Relaxed structures: Fm-3m TiN(100) on Fm-3m Li3Sb(100)

9 cells of TiN(100) on 4 of Li3Sb(100), with [01-1] along [011]; the film is strained by +2.8% and +2.8% in the plane and −0.9% along its normal. The learned potential PET-MAD placed the film on the substrate, for up to three pairs of terminations. DFT then relaxed up to 6 Å on each side of the interface, with the rest of the substrate held and the rest of the film rigid, and the same atoms of each slab alone.

The interface (84 Li, 54 N, 28 Sb and 54 Ti atoms), relaxed in r2SCAN+rVV10:
220
Lattice="9.2287 0 0 0 9.2287 0 0 0 48" pbc="T T F"
Li 0.005 2.277 6.71
Li 4.619 2.277 6.71
Li 0.005 6.891 6.71
Li 4.619 6.891 6.71
Sb 2.309 2.324 8.091
Sb 6.924 2.324 8.091
Sb 2.309 6.938 8.091
Sb 6.924 6.938 8.091
Li 0.004 4.6 8.398
Li 4.619 4.6 8.398
Li 0.004 9.214 8.398
Li 4.619 9.214 8.398
Li 2.311 0.008 9.746
Li 6.925 0.008 9.746
Li 2.311 4.622 9.746
Li 6.925 4.622 9.746
Li 0.002 2.304 9.784
Li 4.616 2.304 9.784
Li 0.002 6.919 9.784
Li 4.616 6.919 9.784
Sb 4.612 0 11.389
Sb 9.226 0 11.389
Li 2.309 2.307 11.366
Li 6.923 2.307 11.366
Sb 4.612 4.614 11.389
Sb 9.226 4.614 11.389
Li 2.309 6.921 11.366
Li 6.923 6.921 11.366
Li 2.307 0 12.975
Li 6.921 0 12.975
Li 0 2.307 12.975
Li 4.614 2.307 12.975
Li 2.307 4.614 12.975
Li 6.921 4.614 12.975
Li 0 6.921 12.975
Li 4.614 6.921 12.975
Li 0 0 14.606
Li 4.614 0 14.606
Sb 2.307 2.307 14.606
Sb 6.921 2.307 14.606
Li 0 4.614 14.606
Li 4.614 4.614 14.606
Sb 2.307 6.921 14.606
Sb 6.921 6.921 14.606
Li 2.307 0 16.238
Li 6.921 0 16.238
Li 0 2.307 16.238
Li 4.614 2.307 16.238
Li 2.307 4.614 16.238
Li 6.921 4.614 16.238
Li 0 6.921 16.238
Li 4.614 6.921 16.238
Sb 0 0 17.869
Sb 4.614 0 17.869
Li 2.307 2.307 17.869
Li 6.921 2.307 17.869
Sb 0 4.614 17.869
Sb 4.614 4.614 17.869
Li 2.307 6.921 17.869
Li 6.921 6.921 17.869
Li 2.307 0 19.501
Li 6.921 0 19.501
Li 0 2.307 19.501
Li 4.614 2.307 19.501
Li 2.307 4.614 19.501
Li 6.921 4.614 19.501
Li 0 6.921 19.501
Li 4.614 6.921 19.501
Li 0 0 21.132
Li 4.614 0 21.132
Sb 2.307 2.307 21.132
Sb 6.921 2.307 21.132
Li 0 4.614 21.132
Li 4.614 4.614 21.132
Sb 2.307 6.921 21.132
Sb 6.921 6.921 21.132
Li 2.307 0 22.764
Li 6.921 0 22.764
Li 0 2.307 22.764
Li 4.614 2.307 22.764
Li 2.307 4.614 22.764
Li 6.921 4.614 22.764
Li 0 6.921 22.764
Li 4.614 6.921 22.764
Sb 0.048 0.001 24.322
Sb 4.56 0.001 24.313
Li 2.299 2.043 24.395
Li 6.921 2.41 24.439
Sb 4.698 4.617 24.441
Li 6.921 6.819 24.44
Li 2.299 7.161 24.408
Sb 9.146 4.617 24.451
Li 2.31 4.581 25.518
Li 6.91 0.002 25.859
Li 0.028 2.113 26.112
Li 4.57 2.115 26.091
Li 0.028 7.125 26.114
Li 4.57 7.123 26.093
Li 2.304 0.004 26.351
Li 6.925 4.614 26.392
Li 0.743 4.626 27.249
Li 3.907 4.626 27.227
Sb 6.898 2.079 27.579
Sb 6.898 7.151 27.578
Sb 2.305 2.376 27.837
Sb 2.306 6.871 27.849
Li 5.258 0.003 28.656
Li 8.5 0.003 28.666
Li 4.948 2.951 28.946
Li 8.838 2.967 28.945
Li 4.948 6.289 28.949
Li 8.838 6.274 28.949
N 5.316 0.005 30.747
N 8.446 0.005 30.749
N 5.314 3.092 30.835
N 8.449 3.091 30.836
N 5.314 6.146 30.836
N 8.449 6.148 30.837
N 2.264 0.006 30.889
Ti 6.883 1.566 30.853
Ti 6.883 4.619 30.941
Ti 6.883 7.673 30.854
Ti 0.822 1.53 30.982
Ti 3.705 1.531 30.975
N 2.264 3.111 30.973
Ti 0.8 4.619 31.034
Ti 3.73 4.619 31.029
N 2.264 6.126 30.975
Ti 0.823 7.709 30.982
Ti 3.705 7.707 30.974
Ti 5.375 0.005 32.908
Ti 8.38 0.005 32.912
N 0.718 1.534 32.942
N 3.813 1.534 32.94
N 6.879 1.53 32.886
Ti 5.376 3.058 32.942
Ti 8.382 3.06 32.944
N 6.879 4.619 32.904
Ti 5.376 6.18 32.942
Ti 8.382 6.179 32.945
N 0.718 7.705 32.942
N 3.813 7.704 32.94
N 6.879 7.708 32.887
Ti 2.269 0.004 33.008
Ti 2.267 3.058 33.032
N 0.718 4.619 32.965
N 3.813 4.619 32.962
Ti 2.267 6.18 33.032
N 5.347 0.005 35.025
N 8.413 0.005 35.026
Ti 0.722 1.548 35.021
Ti 3.808 1.548 35.02
Ti 6.88 1.542 35.007
N 5.345 3.08 35.037
N 8.415 3.081 35.038
Ti 0.729 4.619 35.036
Ti 3.802 4.619 35.035
Ti 6.88 4.619 35.013
N 5.345 6.158 35.037
N 8.415 6.158 35.038
Ti 0.723 7.69 35.021
Ti 3.808 7.691 35.02
Ti 6.88 7.696 35.007
N 2.265 0.005 35.064
N 2.265 3.08 35.075
N 2.266 6.158 35.075
Ti 2.264 0.005 37.118
Ti 5.34 0.005 37.118
Ti 8.416 0.005 37.118
N 0.729 1.543 37.095
N 3.806 1.543 37.095
N 6.882 1.543 37.095
Ti 2.264 3.082 37.118
Ti 5.34 3.082 37.118
Ti 8.416 3.082 37.118
N 0.729 4.619 37.095
N 3.806 4.619 37.095
N 6.882 4.619 37.095
Ti 2.264 6.158 37.118
Ti 5.34 6.158 37.118
Ti 8.416 6.158 37.118
N 0.729 7.695 37.095
N 3.806 7.695 37.095
N 6.882 7.695 37.095
N 2.268 0.004 39.203
N 5.344 0.004 39.203
N 8.42 0.004 39.203
Ti 0.728 1.542 39.183
Ti 3.804 1.542 39.183
Ti 6.88 1.542 39.183
N 2.268 3.08 39.203
N 5.344 3.08 39.203
N 8.42 3.08 39.203
Ti 0.728 4.618 39.183
Ti 3.804 4.618 39.183
Ti 6.88 4.618 39.183
N 2.268 6.157 39.203
N 5.344 6.157 39.203
N 8.42 6.157 39.203
Ti 0.728 7.694 39.183
Ti 3.804 7.694 39.183
Ti 6.88 7.694 39.183
Ti 2.268 0.003 41.157
Ti 5.344 0.003 41.157
Ti 8.42 0.003 41.157
Ti 2.268 3.079 41.157
Ti 5.344 3.079 41.157
Ti 8.42 3.079 41.157
Ti 2.268 6.156 41.157
Ti 5.344 6.156 41.157
Ti 8.42 6.156 41.157
N 0.732 1.543 41.313
N 3.808 1.543 41.313
N 6.884 1.543 41.313
N 0.732 4.62 41.313
N 3.808 4.62 41.313
N 6.884 4.62 41.313
N 0.732 7.696 41.313
N 3.808 7.696 41.313
N 6.884 7.696 41.313

The strained slab of Fm-3m TiN(100) alone (54 N and 54 Ti atoms), relaxed in r2SCAN+rVV10:
108
Lattice="9.2287 0 0 0 9.2287 0 0 0 24" pbc="T T F"
N 2.264 0.005 6.772
N 5.34 0.005 6.772
N 8.417 0.005 6.772
N 2.264 3.082 6.772
N 5.34 3.082 6.772
N 8.417 3.082 6.772
N 2.264 6.158 6.772
N 5.34 6.158 6.772
N 8.417 6.158 6.772
Ti 0.726 1.544 6.921
Ti 3.802 1.544 6.921
Ti 6.879 1.544 6.921
Ti 0.726 4.62 6.921
Ti 3.802 4.62 6.921
Ti 6.879 4.62 6.921
Ti 0.726 7.696 6.921
Ti 3.802 7.696 6.921
Ti 6.879 7.696 6.921
Ti 2.264 0.006 8.922
Ti 5.34 0.006 8.922
Ti 8.417 0.006 8.922
N 0.726 1.544 8.865
N 3.802 1.544 8.865
N 6.879 1.544 8.865
Ti 2.264 3.082 8.922
Ti 5.34 3.082 8.922
Ti 8.417 3.082 8.922
N 0.726 4.62 8.865
N 3.802 4.62 8.865
N 6.879 4.62 8.865
Ti 2.264 6.158 8.922
Ti 5.34 6.158 8.922
Ti 8.417 6.158 8.922
N 0.726 7.696 8.865
N 3.802 7.696 8.865
N 6.879 7.696 8.865
N 2.264 0.006 10.989
N 5.341 0.006 10.989
N 8.417 0.006 10.989
Ti 0.727 1.544 10.957
Ti 3.803 1.544 10.957
Ti 6.879 1.544 10.957
N 2.264 3.082 10.989
N 5.341 3.082 10.989
N 8.417 3.082 10.989
Ti 0.727 4.62 10.957
Ti 3.803 4.62 10.957
Ti 6.879 4.62 10.957
N 2.264 6.158 10.989
N 5.341 6.158 10.989
N 8.417 6.158 10.989
Ti 0.727 7.696 10.957
Ti 3.803 7.696 10.957
Ti 6.879 7.696 10.957
N 0.728 1.544 13.033
N 3.804 1.544 13.033
N 6.881 1.544 13.033
N 0.728 4.62 13.033
N 3.804 4.62 13.033
N 6.881 4.62 13.033
N 0.728 7.696 13.033
N 3.804 7.696 13.033
N 6.881 7.696 13.033
Ti 2.263 0.006 13.056
Ti 5.339 0.006 13.056
Ti 8.415 0.006 13.056
Ti 2.263 3.082 13.056
Ti 5.339 3.082 13.056
Ti 8.415 3.082 13.056
Ti 2.263 6.158 13.056
Ti 5.339 6.158 13.056
Ti 8.415 6.158 13.056
N 2.267 0.005 15.141
N 5.343 0.005 15.141
N 8.419 0.005 15.141
Ti 0.727 1.542 15.121
Ti 3.803 1.542 15.121
Ti 6.879 1.542 15.121
N 2.267 3.081 15.141
N 5.343 3.081 15.141
N 8.419 3.081 15.141
Ti 0.727 4.619 15.121
Ti 3.803 4.619 15.121
Ti 6.879 4.619 15.121
N 2.267 6.157 15.141
N 5.343 6.157 15.141
N 8.419 6.157 15.141
Ti 0.727 7.695 15.121
Ti 3.803 7.695 15.121
Ti 6.879 7.695 15.121
Ti 2.267 0.004 17.095
Ti 5.343 0.004 17.095
Ti 8.419 0.004 17.095
Ti 2.267 3.08 17.095
Ti 5.343 3.08 17.095
Ti 8.419 3.08 17.095
Ti 2.267 6.156 17.095
Ti 5.343 6.156 17.095
Ti 8.419 6.156 17.095
N 0.731 1.544 17.251
N 3.807 1.544 17.251
N 6.883 1.544 17.251
N 0.731 4.62 17.251
N 3.807 4.62 17.251
N 6.883 4.62 17.251
N 0.731 7.697 17.251
N 3.807 7.697 17.251
N 6.883 7.697 17.251
